Relaxed structures from a DFT study of interstitial H near the interface of SiO2 on the polar faces of Al0.25Ga0.75N

They can include metastable forms and reference structures, such as a clean host or a free molecule. Learned potentials proposed many of the starting structures, and made any amorphous part.

A periodic cell (Al40Ga118H13N150O146Si66, charge +1), relaxed in HSE06:
533
Lattice="11.0371 11.4701 0 -11.9201 11.4701 0 0.8757 -0.6175 24.9292" pbc="T T T"
N 2.294 8.826 0.448
N -2.982 7.174 0.488
N -9.145 8.82 0.454
N 4.571 11.037 0.549
N -3.413 18.582 0.476
N 5.391 7.9 0.65
N -6.849 11.058 0.6
N -2.074 4.157 0.674
N 3.289 5.71 0.719
N 0.158 6.438 0.703
N -6.047 7.924 0.699
N -2.503 15.607 0.699
N 5.801 16.362 0.746
N 2.864 17.172 0.725
N -0.262 17.892 0.717
N 1.051 3.399 0.846
N -0.725 9.555 0.85
N 6.792 13.406 0.839
N -5.677 16.348 0.755
N -1.097 20.966 0.8
N -1.068 1.2 0.913
N -3.692 10.315 0.855
N -10.035 11.878 0.861
N 1.433 11.876 0.868
N -1.547 12.595 0.934
N -4.691 13.366 0.88
N 0.602 14.848 0.858
N 7.757 10.272 0.965
N 3.698 14.148 0.955
N -7.783 14.157 0.959
Ga -3.446 5.408 1.248
Ga -1.185 7.705 1.235
Ga 7.186 8.364 1.226
Ga -7.366 9.292 1.228
Ga 4.077 9.276 1.214
Al 9.611 10.874 1.215
Ga 6.265 11.618 1.224
Ga -1.61 19.144 1.242
Ga -0.321 4.693 1.336
Ga 1.914 7.022 1.268
Ga -4.252 8.506 1.313
Al -10.382 10.046 1.279
Al 1.048 10.056 1.281
Ga -8.167 12.31 1.319
Ga 3.279 12.31 1.316
Ga -3.884 16.832 1.271
Ga 1.496 18.491 1.275
Ga -2.458 2.407 1.411
Ga 2.797 3.969 1.433
Al 5.008 6.146 1.374
Al -1.99 10.848 1.442
Ga -5.122 11.547 1.361
Ga -2.903 13.847 1.42
Ga 2.353 15.432 1.431
Ga -0.752 16.15 1.351
Al 4.584 17.64 1.383
Al 0.627 1.67 1.466
Al 0.149 13.115 1.464
Ga -6.009 14.624 1.509
Ga 5.463 14.652 1.507
Ga 7.727 10.274 3.111
N -3.438 5.442 3.238
N -1.2 7.714 3.212
N 7.163 8.441 3.192
N -7.361 9.221 3.226
N 4.119 9.219 3.213
N 1.11 9.976 3.199
N 9.535 10.807 3.163
N 6.329 11.566 3.227
N -1.644 19.182 3.212
N 0.68 21.446 3.195
N 0.645 1.645 3.322
N -0.306 4.684 3.281
N 5.013 6.217 3.275
N 1.976 7.009 3.254
N -4.312 8.478 3.26
N -2.028 10.789 3.314
N -5.14 11.553 3.309
N -8.186 12.32 3.288
N 3.298 12.312 3.286
N 0.192 13.107 3.325
N 8.537 13.865 3.346
N -0.744 16.154 3.293
N -3.879 16.912 3.252
N 4.571 17.681 3.282
N 1.538 18.476 3.26
N 2.816 3.997 3.363
N -2.94 13.869 3.359
N -6.006 14.67 3.419
N 5.477 14.664 3.416
N 2.375 15.459 3.363
Ga -1.121 20.965 3.833
Ga 1.038 3.438 3.948
Ga -2.082 4.206 3.925
Al 3.265 5.747 3.91
Ga 0.167 6.477 3.875
Ga -2.96 7.216 3.895
Al -6.047 7.982 3.869
Al 5.428 7.983 3.865
Al 2.388 8.753 3.882
Ga -0.692 9.494 3.862
Ga -3.813 10.268 3.919
Ga -6.897 11.015 3.923
Ga 4.589 11.008 3.913
Ga -9.958 11.792 3.877
Ga 1.514 11.789 3.879
Ga -1.589 12.586 3.934
Ga 9.897 12.586 3.897
Ga 3.686 14.117 3.949
Ga -2.52 15.67 3.934
Al -5.597 16.439 3.926
Al 5.886 16.441 3.922
Al 2.828 17.212 3.913
Ga -0.267 17.943 3.88
Ga -3.396 18.682 3.9
Al 1.956 20.221 3.885
Ga -4.705 13.337 3.975
Ga 6.779 13.331 3.965
Ga -7.793 14.12 3.951
Ga 0.596 14.899 3.951
H 7.455 10.29 5.091
N 3.236 5.755 5.81
N 0.19 6.448 5.846
N -2.951 7.241 5.846
N -6.059 8.023 5.778
N 5.426 8.026 5.776
N 2.414 8.738 5.808
N -0.697 9.508 5.809
N -9.98 11.805 5.819
N 1.5 11.806 5.821
N 9.876 12.569 5.836
N -5.593 16.443 5.819
N 5.888 16.44 5.815
N 2.795 17.222 5.813
N -0.255 17.923 5.85
N -3.4 18.72 5.849
N 1.965 20.205 5.809
N -1.151 20.984 5.786
N 0.997 3.441 5.875
N -2.035 4.206 5.868
N -3.851 10.305 5.874
N -6.878 11.005 5.885
N 4.609 11.009 5.881
N -1.596 12.579 5.866
N -4.725 13.307 5.907
N 6.748 13.299 5.9
N -7.804 14.116 5.887
N 3.677 14.115 5.886
N 0.557 14.911 5.879
N -2.475 15.682 5.876
N 7.603 10.311 6.089
Al 1.931 6.981 6.421
Al -7.331 9.251 6.449
Ga -2.043 10.776 6.448
Al 1.49 18.449 6.422
Ga 0.618 21.497 6.448
Ga 0.619 1.619 6.463
Ga 2.783 3.956 6.455
Al -0.293 4.694 6.452
Ga -3.395 5.461 6.517
Ga 5.009 6.24 6.504
Ga -1.172 7.741 6.458
Ga -4.299 8.504 6.496
Al 4.148 9.253 6.455
Ga 1.059 10.028 6.456
Ga 9.473 10.788 6.473
Al -5.151 11.553 6.484
Ga -8.218 12.307 6.479
Ga 3.253 12.31 6.48
Ga 0.178 13.089 6.473
Ga -2.934 13.862 6.459
Ga 8.544 13.86 6.452
Ga -6.021 14.653 6.49
Ga 5.456 14.662 6.489
Ga 2.342 15.427 6.457
Al -0.732 16.164 6.455
Ga -3.837 16.925 6.521
Ga 4.573 17.717 6.501
Ga -1.614 19.215 6.459
Ga 7.161 8.448 6.561
Al 6.277 11.601 6.563
N -0.294 4.665 8.333
N 1.933 6.961 8.321
N -0.735 16.137 8.337
N 1.49 18.43 8.322
N 0.646 1.574 8.405
N 2.811 3.918 8.387
N -1.199 7.769 8.403
N -7.298 9.23 8.361
N 4.184 9.232 8.368
N 1.07 10.092 8.418
N -2.036 10.764 8.382
N 9.442 10.765 8.396
N -5.158 11.576 8.378
N 6.307 11.589 8.431
N -8.248 12.353 8.431
N 3.232 12.352 8.433
N 0.211 13.046 8.414
N 8.536 13.849 8.37
N -2.94 13.853 8.375
N -6.053 14.698 8.441
N 5.426 14.698 8.441
N 2.372 15.387 8.389
N -1.643 19.243 8.404
N 0.622 21.56 8.411
N -3.441 5.441 8.466
N 5.061 6.247 8.495
N -4.341 8.479 8.458
N 7.133 8.472 8.499
N -3.882 16.914 8.47
N 4.621 17.716 8.492
Ga 0.12 6.461 8.935
Ga 2.383 8.759 8.917
Al -7.802 14.145 8.937
Al 3.676 14.145 8.942
Ga -0.321 17.932 8.936
Ga 1.942 20.23 8.912
Ga 1.033 3.387 9.031
Ga -2.06 4.163 9.014
Ga 3.276 5.682 9.03
Ga -3.817 10.28 8.998
Ga 7.659 10.283 9.024
Ga -6.915 11.039 9.021
Al -9.966 11.836 9.04
Al 1.515 11.838 9.048
Ga -1.609 12.568 8.971
Ga 9.87 12.573 8.981
Ga -4.71 13.377 9.02
Ga 6.769 13.394 9.045
Ga 0.593 14.859 9.035
Ga -2.501 15.632 9.018
Ga 2.838 17.153 9.027
Ga -2.962 7.238 9.102
Al -6.053 8.007 9.147
Ga -0.699 9.535 9.075
Ga 4.548 11.039 9.053
Al -5.599 16.42 9.138
Al 5.88 16.424 9.136
Ga -3.398 18.702 9.123
Ga -1.137 21.005 9.088
Al 5.417 8.003 9.172
N -7.833 14.194 10.773
N 3.647 14.194 10.776
N 1.919 20.159 10.846
N -2.044 4.104 10.922
N 0.158 6.485 10.856
N 2.361 8.687 10.851
N -3.782 10.291 10.913
N 7.698 10.293 10.933
N -1.619 12.585 10.871
N 9.858 12.586 10.878
N -2.487 15.575 10.926
N -0.285 17.958 10.858
N 0.991 3.306 10.975
N 3.204 5.722 11.011
N -2.942 7.241 11.04
N -6.947 11.022 11.008
N 4.528 11.022 11.031
N -9.93 11.855 10.989
N 1.552 11.857 10.998
N -4.665 13.384 10.966
N 6.815 13.391 10.986
N 0.55 14.779 10.978
N 2.763 17.193 11.008
N -6.134 8.079 11.136
N -0.65 9.579 11.071
N -5.606 16.401 11.097
N 5.872 16.403 11.096
N -3.381 18.711 11.057
N -1.089 21.05 11.081
Al 1.876 6.952 11.173
N 5.341 8.078 11.153
Al 1.436 18.424 11.167
Ga -0.28 4.671 11.517
Ga -2.045 10.831 11.54
Ga -5.125 11.581 11.512
Ga 6.352 11.586 11.527
Ga -8.121 12.467 11.482
Ga 3.359 12.473 11.509
Al -2.897 13.837 11.545
Ga -0.723 16.142 11.52
Al 0.549 1.537 11.552
Ga 2.748 3.889 11.644
Al -7.535 9.334 11.648
Ga -10.297 10.05 11.575
Ga 1.175 10.05 11.565
Ga 9.438 10.833 11.555
Al 0.106 13.009 11.552
Al 8.585 13.842 11.556
Ga -6.099 14.549 11.576
Ga 5.376 14.556 11.583
Ga 2.306 15.363 11.644
Ga -3.317 5.406 11.659
Ga -1.144 7.736 11.733
Ga -4.258 8.542 11.677
Ga 7.22 8.54 11.694
Al 3.938 9.332 11.669
Ga -3.76 16.872 11.666
Ga -1.582 19.206 11.745
Ga 4.971 6.212 11.803
Ga 4.53 17.69 11.796
O -6.842 13.472 13.032
O 4.621 13.462 13.035
O -8.801 9.732 13.103
O 2.685 9.723 13.113
O 0.237 0.938 13.165
H 2.799 3.781 13.167
O -0.209 12.414 13.165
O -2.603 13.605 13.234
O 8.884 13.607 13.243
H 2.362 15.255 13.167
O -0.101 5.148 13.25
H -0.932 7.848 13.251
O -4.986 11.397 13.28
O 6.498 11.408 13.295
O -0.547 16.621 13.253
H -1.366 19.324 13.262
O -2.786 5.243 13.373
O -3.948 8.919 13.442
O -3.233 16.721 13.381
O 7.526 8.924 13.458
O 4.973 6.051 13.628
O 4.523 17.536 13.622
O -2.398 11.043 13.714
O 9.084 11.044 13.723
Si -1.623 12.553 13.944
Si -3.981 10.41 14.027
Si 7.498 10.416 14.041
Si 9.864 12.553 13.95
Si -1.399 5.235 14.185
Si -1.844 16.708 14.189
Si -6.714 13.75 14.643
Si 4.755 13.747 14.646
O 3.274 7.696 14.654
Si -8.482 9.284 14.686
Si 3.005 9.275 14.693
O 2.814 19.172 14.652
O -5.54 14.889 14.787
O 5.928 14.889 14.775
O -7.096 10.051 14.915
O 4.387 10.05 14.927
Si 4.137 6.354 14.971
Si 3.685 17.833 14.965
O -8.188 14.185 15.148
O -1.31 4.003 15.219
O 2.996 5.224 15.238
O -1.398 6.549 15.167
O 3.284 14.186 15.152
O -1.76 15.473 15.22
O 2.551 16.696 15.233
O -1.837 18.021 15.173
O -0.841 1.458 15.482
O -4.558 10.477 15.548
O -1.292 12.929 15.477
O 6.922 10.485 15.561
O -6.307 12.488 15.55
O 5.165 12.49 15.559
O 1.159 3.23 15.691
O 0.71 14.701 15.675
Si 2.69 3.746 15.823
O 1.881 9.549 15.822
O -9.603 9.568 15.818
Si -6.102 10.921 15.846
Si 2.239 15.22 15.819
O -3.738 5.592 15.889
Si 5.375 10.924 15.858
O -4.171 17.056 15.904
Si -0.407 2.95 16.008
Si -0.853 14.419 16.003
Si -4.799 15.542 16.08
Si 6.67 15.549 16.066
O -6.445 6.576 16.331
O 5.043 6.566 16.338
Si -2.542 6.666 16.284
Si -2.976 18.133 16.293
O -2.842 8.263 16.523
O 8.639 8.258 16.541
O -0.559 9.648 16.654
O -3.78 14.483 16.749
O 7.691 14.489 16.732
O -1.006 21.124 16.659
O 5.478 15.741 17.149
Si 0.967 9.393 17.168
O -5.99 15.734 17.164
Si 0.523 20.87 17.164
O -6.574 10.576 17.344
O 2.975 3.794 17.391
Si -2.009 9.388 17.354
Si 9.471 9.388 17.366
O 4.901 10.581 17.355
O 2.51 15.268 17.389
O -0.862 3.05 17.571
O -2.867 10.739 17.633
O 8.608 10.735 17.646
O -1.293 14.521 17.57
Si 5.587 5.76 17.671
O -2.028 6.173 17.738
Si 5.135 17.236 17.663
O -2.454 17.642 17.746
O 1.084 7.94 17.924
O 0.639 19.409 17.903
Si -2.417 2.97 18.068
Si -2.844 14.435 18.08
O -10.059 10.537 18.247
O 1.43 10.539 18.237
O -4.573 6.277 18.492
O 6.917 6.274 18.498
O 4.386 5.636 18.734
Si 2.674 16.084 18.748
O 3.931 17.108 18.722
Si 3.129 4.611 18.751
Si -3.063 5.776 18.919
O -1.606 8.909 18.852
Si -6.537 11.018 18.895
Si 4.933 11.014 18.909
O -3.031 13.058 18.878
O 8.419 13.062 18.865
Si -3.492 17.245 18.923
O -2.038 20.391 18.869
O 1.826 5.541 18.982
Si -3.443 11.51 18.96
Si 8.027 11.513 18.965
O 1.37 17.013 18.988
O -2.905 4.165 19.062
O -7.43 12.36 19.104
O 4.053 12.364 19.12
O -3.328 15.635 19.074
O -5.016 11.411 19.172
O 6.46 11.383 19.194
Si 1.38 7.064 19.282
Si 0.942 18.546 19.267
O 3.389 3.428 19.808
O -7.015 9.733 19.782
O 4.441 9.731 19.792
Si -10.224 11.092 19.773
Si 1.239 11.097 19.759
O 2.944 14.902 19.804
O 2.114 1.168 19.98
O 2.602 7.804 20.037
O 1.662 12.643 19.966
O 2.177 19.283 19.996
Si -8.325 13.322 20.07
Si 3.141 13.326 20.072
Si -1.528 9.839 20.184
Si 9.956 9.855 20.196
O -0.29 10.866 20.183
O 11.208 10.862 20.223
O -2.581 6.493 20.28
O 0.092 6.888 20.27
O -2.819 10.785 20.269
O 8.674 10.813 20.28
O -3.016 17.98 20.277
O -0.345 18.409 20.268
Si -8.191 9.099 20.703
Si 3.262 9.108 20.717
O -9.316 10.254 20.81
O 2.136 10.262 20.81
Si -1.302 7.124 21.047
Si -1.741 18.62 21.041
O -1.441 8.715 21.321
O -1.908 20.209 21.351
O -7.552 13.366 21.486
O 3.895 13.367 21.499
O -6.124 11.217 22.108
O 5.372 11.236 22.071
O -7.813 8.635 22.22
O 3.643 8.687 22.252
O -1.818 17.937 22.541
O -1.387 6.461 22.558
Si -6.66 12.639 22.591
Si 4.802 12.637 22.589
O 6.178 8.603 23.118
O 5.364 4.197 23.246
O 1.57 7.298 23.241
O -5.331 8.637 23.188
O 4.926 15.682 23.215
O 0 4.274 23.277
O -0.434 15.763 23.301
O 1.15 18.774 23.267
O -1.284 1.915 23.356
O -2.7 4.094 23.38
O 2.753 4.676 23.354
O -4.076 6.256 23.406
O -5.463 13.419 23.366
O -1.718 13.401 23.386
O 5.985 13.416 23.382
O -3.116 15.625 23.424
O 2.333 16.157 23.352
O -4.531 17.703 23.373
O 1.557 0.819 23.453
O 4.654 6.602 23.517
Ga 5.961 10.327 23.487
Ga -5.448 10.376 23.539
O 1.105 12.345 23.515
Si 2.315 19.825 23.549
O -2.746 8.333 23.577
Si 2.696 8.376 23.552
O -1.137 10.349 23.64
O -3.707 10.91 23.594
O 4.237 18.087 23.563
Ga 1.196 5.561 23.675
Si -2.521 6.75 23.677
O 8.741 8.277 23.66
O -9.407 9.843 23.68
O 1.994 9.852 23.691
O 7.719 10.842 23.695
O -7.786 12.149 23.734
O 3.688 12.099 23.721
Ga -4.889 15.186 23.731
Ga 6.578 15.196 23.721
Ga 0.78 17.033 23.69
Si -2.961 18.133 23.663
Si -1.271 3.462 23.786
Si 4.2 5.065 23.847
Si 6.132 7.205 23.8
Si -1.694 14.939 23.814
Ga -0.176 0.635 23.878
Si -5.322 7.234 23.854
O 10.311 10.346 23.906
Ga -0.643 12.065 23.881
Si 3.778 16.545 23.853
Si -2.607 9.855 24.016
Si -9.177 11.401 24.027
Si 2.272 11.406 24.037
Si 8.824 9.793 24.098
H 7.636 12.81 24.745
H -0.198 20.358 24.708
H 1.963 2.775 24.752
H 0.094 9.041 24.761
H -3.851 12.716 24.786
H 1.504 14.213 24.764
H -6.817 13.576 24.876
H 4.674 13.568 24.872
